Relaxed structures: GeGa4Se7

In GeGa4Se7, one Se atom in 28 (site 2 of 7) was replaced by Cl, As or Sb. All runs used one cell of 48 atoms, in which the atoms and the lattice relaxed.

GeGa4Se7 (Pc), relaxed in HSE06:
{"group": "Pc", "cell": {"a": 7.578, "b": 6.805, "c": 13.152, "beta": 107.22}, "sites": [["Ga", "2a", 0.0014, 0.0673, 0.0001], ["Ga", "2a", 0.2529, 0.4254, 0.506], ["Ga", "2a", 0.3768, 0.2456, 0.2434], ["Ga", "2a", 0.5121, 0.0755, 0.0049], ["Ge", "2a", 0.8676, 0.3086, 0.2125], ["Se", "2a", 0.098, 0.0436, 0.194], ["Se", "2a", 0.2175, 0.2448, 0.9265], ["Se", "2a", 0.3572, 0.4213, 0.6935], ["Se", "2a", 0.4898, 0.2628, 0.4401], ["Se", "2a", 0.6143, 0.0473, 0.1986], ["Se", "2a", 0.7342, 0.269, 0.9569], ["Se", "2a", 0.9595, 0.2629, 0.4273]]}

Cl substituting for Se (site 2 of 7) in GeGa4Se7 (Pc), 1 in 28, relaxed in r2SCAN:
48
Lattice="-7.6844 6.8068 0.0282 -7.6428 -6.7613 -0.03 3.8187 0.0432 12.5005" pbc="T T T"
Ga -7.685 -6.307 -0.019
Se -5.796 -4.961 0.57
Cl -9.665 1.679 0.583
Se -5.859 1.833 0.603
Se -11.638 -1.796 0.764
Se -4.007 -1.759 0.755
Se -7.674 -1.811 0.895
Se -1.977 1.682 0.898
Se -7.673 5.003 0.897
Ga -11.492 -1.627 3.235
Ga -3.818 -1.648 3.227
Se -3.77 -3.932 3.789
Se -5.827 -0.353 3.79
Se -13.494 -0.318 3.782
Se -9.527 -0.281 3.807
Se -1.862 -0.308 3.837
Ge -7.726 -2.125 3.931
Se -3.854 2.857 3.859
Ge -7.744 4.66 3.952
Ga -3.795 -3.868 6.137
Ga -5.758 -0.463 6.217
Ga -9.609 -0.369 6.245
Ga -3.824 2.926 6.203
Ga -5.78 6.327 6.24
Ga -1.942 -0.407 6.268
Se -7.71 -1.761 6.725
Se -0.033 -1.788 6.737
Se -5.869 -4.932 6.948
Se -5.891 1.842 7.009
Se -9.533 1.879 7.14
Se -1.867 1.853 7.149
Se -3.841 -1.646 7.178
Se -3.859 5.16 7.215
Ga -5.806 -5.018 9.423
Ga -5.836 1.738 9.48
Ge -9.687 2.203 9.805
Ge -2.013 2.193 9.805
Se -5.945 -2.75 10.019
Se -7.847 0.382 9.968
Se -3.864 0.402 10.028
Se -0.158 0.404 10.016
Se -11.551 0.441 10.06
Se -6.027 4.015 10.052
Ga -5.752 -2.8 12.362
Ga -7.924 0.492 12.397
Ga -5.798 4.187 12.378
Ga -3.734 0.388 12.451
Ga -0.124 0.615 12.463

Cl substituting for Se (site 2 of 7) in GeGa4Se7 (Pc), 1 in 28, relaxed in PBEsol:
48
Lattice="-7.5901 6.7827 0.0635 -7.4923 -6.6737 0.003 3.7018 0.0294 12.3432" pbc="T T T"
Ga -7.525 -6.226 0.021
Se -5.645 -4.829 0.553
Cl -9.496 1.678 0.643
Se -5.753 1.919 0.586
Se -11.506 -1.774 0.792
Se -4.008 -1.748 0.751
Se -7.495 -1.797 0.961
Se -1.935 1.668 0.96
Se -7.531 4.974 0.97
Ga -11.334 -1.56 3.248
Ga -3.785 -1.611 3.206
Se -3.642 -3.897 3.744
Se -5.777 -0.299 3.74
Ge -7.668 -2.079 3.843
Se -13.319 -0.234 3.761
Se -9.396 -0.175 3.787
Se -1.856 -0.23 3.784
Se -3.749 2.833 3.815
Ge -7.716 4.654 3.852
Ga -3.72 -3.816 6.098
Ga -5.705 -0.433 6.17
Ga -1.915 -0.388 6.225
Ga -9.462 -0.319 6.233
Ga -3.776 2.922 6.167
Ga -5.757 6.296 6.191
Se -7.612 -1.782 6.695
Se -7.648 4.94 6.738
Se -5.829 -4.838 6.863
Se -5.879 1.885 6.923
Se -9.367 1.923 7.145
Se -1.823 1.865 7.122
Se -3.807 -1.613 7.17
Se -3.853 5.138 7.208
Ga -5.737 -4.95 9.328
Ga -5.793 1.755 9.383
Ge -9.548 2.244 9.818
Ge -2.004 2.205 9.79
Se -5.93 -2.677 9.91
Se -7.778 0.366 9.862
Se -3.842 0.391 9.913
Se -0.214 0.36 9.891
Se -6.06 4.032 9.934
Se -11.407 0.46 9.986
Ga -5.718 -2.762 12.256
Ga -3.734 0.401 12.34
Ga -7.841 0.501 12.283
Ga -0.173 0.599 12.326
Ga -5.802 4.166 12.274

Cl substituting for Se (site 2 of 7) in GeGa4Se7 (Pc), 1 in 28, relaxed in HSE06:
48
Lattice="-7.6776 6.8387 0.0168 -7.647 -6.8053 -0.0338 3.8305 0.0393 12.5682" pbc="T T T"
Ga -7.7 -6.363 -0.03
Se -5.772 -5.01 0.458
Cl -9.654 1.619 0.517
Se -5.879 1.821 0.498
Se -11.645 -1.858 0.77
Se -3.996 -1.764 0.763
Se -7.672 -1.855 0.908
Se -1.977 1.675 0.902
Se -7.679 5.044 0.919
Ga -11.493 -1.65 3.238
Ga -3.817 -1.656 3.234
Se -3.765 -3.934 3.818
Se -13.483 -0.316 3.782
Se -9.547 -0.278 3.813
Se -5.819 -0.342 3.797
Ge -7.731 -2.108 3.91
Se -1.882 -0.29 3.858
Se -3.848 2.887 3.894
Ge -7.75 4.721 3.926
Ga -3.777 -3.882 6.176
Ga -5.758 -0.429 6.226
Ga -3.807 2.948 6.247
Ga -5.774 6.393 6.247
Ga -1.948 -0.359 6.292
Ga -9.613 -0.328 6.255
Se -0.038 -1.762 6.729
Se -7.711 -1.741 6.705
Se -5.859 -4.957 7.001
Se -5.878 1.855 7.061
Se -3.849 -1.632 7.189
Se -9.541 1.882 7.203
Se -1.875 1.865 7.223
Se -3.858 5.214 7.226
Ga -5.788 -5.073 9.49
Ga -5.814 1.712 9.551
Se -7.835 0.34 9.997
Ge -9.661 2.162 9.994
Ge -2.009 2.16 9.99
Se -5.911 -2.797 10.088
Se -11.537 0.405 10.113
Se -3.83 0.357 10.066
Se -0.127 0.387 10.076
Se -5.987 4.01 10.104
Ga -5.738 -2.854 12.435
Ga -7.881 0.413 12.422
Ga -5.771 4.191 12.432
Ga -3.743 0.328 12.485
Ga -0.096 0.592 12.515

As substituting for Se (site 2 of 7) in GeGa4Se7 (Pc), 1 in 28, spin-polarized, relaxed in r2SCAN:
48
Lattice="-7.5885 6.812 0.0255 -7.5886 -6.8121 -0.003 3.7608 0.0255 12.4499" pbc="T T T"
Ga -9.497 3.936 0.038
Ga -7.577 0.458 0.092
Se -5.762 -4.968 0.546
Se -5.732 1.836 0.627
Se -11.571 -1.83 0.733
Se -3.955 -1.734 0.737
Se -7.516 -1.845 0.873
As -9.542 1.65 0.885
Se -7.543 5.064 0.904
Se -1.936 1.7 0.953
Ga -11.441 -1.69 3.181
Ga -3.836 -1.645 3.185
Ge -7.672 -2.129 3.503
Ge -7.673 4.715 3.527
Se -9.495 -0.311 3.748
Se -3.864 -3.929 3.753
Se -13.397 -0.325 3.77
Se -5.822 -0.332 3.768
Se -1.902 -0.297 3.821
Se -3.886 2.866 3.83
Ga -3.798 -3.913 6.115
Ga -5.791 -0.521 6.199
Ga -9.506 -0.442 6.215
Ga -3.814 2.905 6.176
Ga -5.789 6.292 6.205
Ga -1.916 -0.471 6.253
Se -7.673 -1.791 6.849
Se -5.859 -5.004 6.927
Se -0.058 -1.799 6.871
Se -5.855 1.791 7.001
Se -9.456 1.811 7.096
Se -1.881 1.8 7.126
Se -3.848 -1.683 7.151
Se -3.836 5.157 7.161
Ga -5.758 -5.093 9.393
Ga -5.755 1.656 9.467
Ge -9.587 2.129 9.81
Ge -2.023 2.136 9.79
Se -5.785 -2.831 10.027
Se -11.431 0.34 10.042
Se -7.75 0.327 9.999
Se -0.135 0.375 9.988
Se -3.811 0.309 10.081
Se -5.785 3.919 10.115
Ga -3.862 -6.275 12.444
Ga -5.734 -2.862 12.377
Ga -7.727 0.529 12.449
Ga -0.103 0.6 12.411

As substituting for Se (site 2 of 7) in GeGa4Se7 (Pc), 1 in 28, spin-polarized, relaxed in PBEsol:
48
Lattice="-7.4664 6.68 0.0218 -7.5436 -6.7661 0.0178 3.7054 0.0243 12.3119" pbc="T T T"
Ga -7.581 -6.328 0.03
Ga -11.239 0.468 0.041
Ga -7.562 0.364 0.121
Ga -9.286 3.751 0.075
Se -5.732 -4.887 0.466
Se -5.677 1.821 0.489
Se -3.928 -1.795 0.649
Se -11.484 -1.888 0.67
Se -7.376 -1.92 0.915
Se -1.91 1.649 0.992
Se -7.358 4.905 0.968
As -9.398 1.567 1.161
Ga -11.377 -1.764 3.112
Ga -3.843 -1.672 3.099
Ge -7.551 -2.196 3.584
Ge -7.529 4.572 3.629
Se -4.061 -3.952 3.667
Se -9.418 -0.414 3.67
Se -13.292 -0.344 3.7
Se -5.802 -0.311 3.672
Se -1.919 -0.328 3.728
Se -4.041 2.749 3.727
Ga -3.817 -3.903 6.033
Ga -9.43 -0.453 6.145
Ga -5.741 -0.511 6.108
Ga -3.794 2.825 6.074
Ga -5.698 6.216 6.11
Ga -1.94 -0.434 6.163
Se -7.597 -1.867 6.688
Se -0.077 -1.831 6.685
Se -5.912 -4.923 6.852
Se -5.866 1.78 6.913
Se -9.361 1.762 7.049
Se -3.836 -1.677 7.087
Se -1.881 1.788 7.083
Se -3.783 5.072 7.084
Ga -5.731 -5.067 9.302
Ga -5.641 1.584 9.355
Se -0.141 0.352 9.825
Se -5.64 -2.798 9.909
Se -11.272 0.235 9.931
Se -7.655 0.34 9.909
Ge -2.099 2.117 9.926
Se -3.752 0.165 9.969
Ge -9.535 2.121 9.967
Se -5.25 3.814 10.026
Ga -0.075 0.535 12.232
Ga -5.66 -2.881 12.263

As substituting for Se (site 2 of 7) in GeGa4Se7 (Pc), 1 in 28, spin-polarized, relaxed in HSE06:
48
Lattice="-7.6041 6.8371 0.0195 -7.6048 -6.8379 -0.0106 3.78 0.0271 12.4991" pbc="T T T"
Ga -9.502 3.951 0.038
Ga -7.589 0.402 0.069
Se -5.776 -5.01 0.461
Se -5.746 1.819 0.547
Se -11.591 -1.861 0.738
Se -3.957 -1.757 0.745
As -9.558 1.63 0.832
Se -7.543 -1.874 0.901
Se -1.947 1.682 0.937
Se -7.567 5.072 0.944
Ga -11.461 -1.69 3.194
Ga -3.84 -1.643 3.202
Ge -7.693 -2.107 3.588
Ge -7.698 4.758 3.631
Se -9.523 -0.293 3.744
Se -3.85 -3.927 3.77
Se -13.419 -0.316 3.762
Se -5.827 -0.318 3.763
Se -1.914 -0.278 3.832
Se -3.879 2.89 3.851
Ga -3.79 -3.915 6.135
Ga -5.794 -0.487 6.198
Ga -9.533 -0.392 6.215
Ga -3.81 2.932 6.203
Ga -5.788 6.354 6.208
Ga -1.931 -0.427 6.269
Se -7.691 -1.778 6.782
Se -0.06 -1.789 6.809
Se -5.86 -5.005 6.957
Se -5.856 1.814 7.034
Se -3.861 -1.666 7.148
Se -9.486 1.832 7.138
Se -1.891 1.822 7.176
Se -3.843 5.204 7.159
Ga -5.756 -5.115 9.427
Ga -5.751 1.653 9.505
Ge -9.604 2.121 9.946
Ge -2.024 2.12 9.896
Se -7.752 0.322 10.02
Se -0.118 0.368 10.011
Se -5.775 -2.852 10.068
Se -11.45 0.331 10.072
Se -3.812 0.289 10.106
Se -5.756 3.918 10.16
Ga -5.726 -2.887 12.422
Ga -0.082 0.566 12.436
Ga -3.876 -6.345 12.483
Ga -7.73 0.482 12.468

Sb substituting for Se (site 2 of 7) in GeGa4Se7 (Pc), 1 in 28, spin-polarized, relaxed in r2SCAN:
48
Lattice="-7.6082 6.8446 0.0227 -7.6276 -6.8666 0.0227 3.7555 0.0033 12.4207" pbc="T T T"
Ga -11.511 0.437 0.046
Ga -9.522 4.01 0.038
Ga -7.547 0.393 0.12
Se -5.788 -5.001 0.458
Se -5.722 1.846 0.569
Se -11.634 -1.911 0.731
Se -3.97 -1.694 0.71
Se -7.515 -1.923 0.881
Se -7.552 5.138 0.88
Se -1.925 1.731 0.962
Sb -9.542 1.669 1.216
Ga -11.528 -1.793 3.181
Ga -3.883 -1.646 3.16
Ge -7.674 -2.194 3.518
Ge -7.705 4.747 3.497
Se -4.029 -3.938 3.722
Se -13.451 -0.371 3.764
Se -9.569 -0.437 3.76
Se -5.877 -0.35 3.764
Se -1.94 -0.322 3.802
Se -3.996 2.83 3.824
Ga -3.824 -3.975 6.093
Ga -9.565 -0.461 6.242
Ga -5.827 -0.543 6.205
Ga -1.945 -0.485 6.239
Ga -3.852 2.89 6.171
Ga -5.811 6.312 6.182
Se -7.716 -1.818 6.836
Se -0.071 -1.815 6.823
Se -5.902 -5.058 6.902
Se -5.889 1.769 7.013
Se -3.875 -1.726 7.119
Se -9.512 1.793 7.059
Se -1.913 1.785 7.107
Se -3.862 5.162 7.133
Ga -5.79 -5.128 9.364
Ga -5.775 1.636 9.48
Ge -2.044 2.117 9.816
Se -0.116 0.381 9.946
Se -5.812 -2.87 10.012
Se -11.479 0.345 10.022
Se -7.774 0.316 10.017
Ge -9.614 2.136 9.99
Se -3.828 0.278 10.074
Se -5.803 3.909 10.093
Ga -3.93 -6.332 12.419
Ga -5.768 -2.915 12.361
Ga -0.079 0.609 12.365

Sb substituting for Se (site 2 of 7) in GeGa4Se7 (Pc), 1 in 28, spin-polarized, relaxed in PBEsol:
48
Lattice="-7.4851 6.7178 0.0203 -7.5825 -6.8265 0.0475 3.6953 -0.0001 12.2684" pbc="T T T"
Ga -11.31 0.431 0.097
Ga -9.32 3.878 0.065
Ga -7.514 0.314 0.166
Se -5.764 -4.909 0.47
Se -5.683 1.856 0.485
Se -3.955 -1.73 0.623
Se -11.539 -1.949 0.67
Se -7.378 -1.985 0.934
Se -7.364 5.004 0.928
Se -1.902 1.698 1.003
Sb -9.405 1.626 1.42
Ga -11.466 -1.877 3.113
Ga -3.881 -1.67 3.073
Se -4.17 -3.961 3.638
Ge -7.537 -2.286 3.6
Ge -7.557 4.594 3.572
Se -9.484 -0.572 3.704
Se -13.338 -0.399 3.705
Se -1.947 -0.354 3.704
Se -5.853 -0.349 3.687
Se -4.174 2.714 3.72
Ga -3.852 -3.968 6.015
Ga -5.771 -0.55 6.128
Ga -1.959 -0.469 6.139
Ga -3.84 2.799 6.059
Ga -5.714 6.22 6.087
Ga -9.488 -0.53 6.177
Se -7.625 -1.913 6.709
Se -0.085 -1.857 6.65
Se -5.948 -4.998 6.824
Se -5.898 1.741 6.928
Se -9.404 1.719 6.992
Se -1.907 1.764 7.036
Se -3.849 -1.732 7.065
Se -3.808 5.056 7.07
Ga -5.771 -5.106 9.277
Ga -5.681 1.558 9.373
Se -0.142 0.377 9.785
Se -5.636 -2.841 9.887
Se -11.34 0.221 9.905
Se -7.693 0.305 9.918
Ge -9.578 2.092 9.947
Ge -2.131 2.11 9.879
Se -3.776 0.146 9.962
Se -5.329 3.811 9.975
Ga -5.697 -2.928 12.24
Ga -0.077 0.579 12.19
Ga -3.929 -6.328 12.314

Sb substituting for Se (site 2 of 7) in GeGa4Se7 (Pc), 1 in 28, spin-polarized, relaxed in HSE06:
48
Lattice="-7.6222 6.8708 0.0054 -7.6479 -6.8998 0.0099 3.7886 0.0008 12.4741" pbc="T T T"
Ga -11.546 0.393 0.012
Ga -9.518 4.022 0.025
Ga -7.569 0.338 0.098
Se -5.812 -5.06 0.422
Se -5.743 1.819 0.497
Se -11.654 -1.945 0.722
Se -3.967 -1.72 0.711
Se -7.539 -1.957 0.896
Se -1.94 1.717 0.942
Se -7.574 5.15 0.908
Sb -9.571 1.647 1.158
Ga -11.549 -1.8 3.179
Ga -3.878 -1.653 3.17
Ge -7.687 -2.182 3.585
Ge -7.72 4.788 3.585
Se -4.001 -3.946 3.727
Se -13.471 -0.368 3.745
Se -9.591 -0.432 3.74
Se -5.875 -0.347 3.755
Se -1.946 -0.308 3.808
Se -4.006 2.854 3.837
Ga -3.818 -3.982 6.102
Ga -5.827 -0.517 6.199
Ga -9.589 -0.432 6.223
Ga -1.957 -0.444 6.249
Ga -3.845 2.91 6.189
Ga -5.804 6.37 6.177
Se -7.73 -1.812 6.771
Se -0.071 -1.804 6.767
Se -5.897 -5.07 6.93
Se -5.884 1.782 7.042
Se -3.882 -1.716 7.11
Se -9.535 1.805 7.069
Se -1.922 1.803 7.149
Se -3.862 5.204 7.122
Ga -5.779 -5.157 9.397
Ga -5.758 1.631 9.514
Ge -2.039 2.1 9.928
Se -5.786 -2.897 10.048
Se -11.484 0.334 10.04
Se -7.766 0.316 10.037
Se -0.088 0.377 9.972
Se -3.819 0.255 10.104
Ge -9.623 2.123 10.07
Se -5.724 3.908 10.128
Ga -5.747 -2.949 12.401
Ga -0.046 0.571 12.393
Ga -3.931 -6.406 12.46
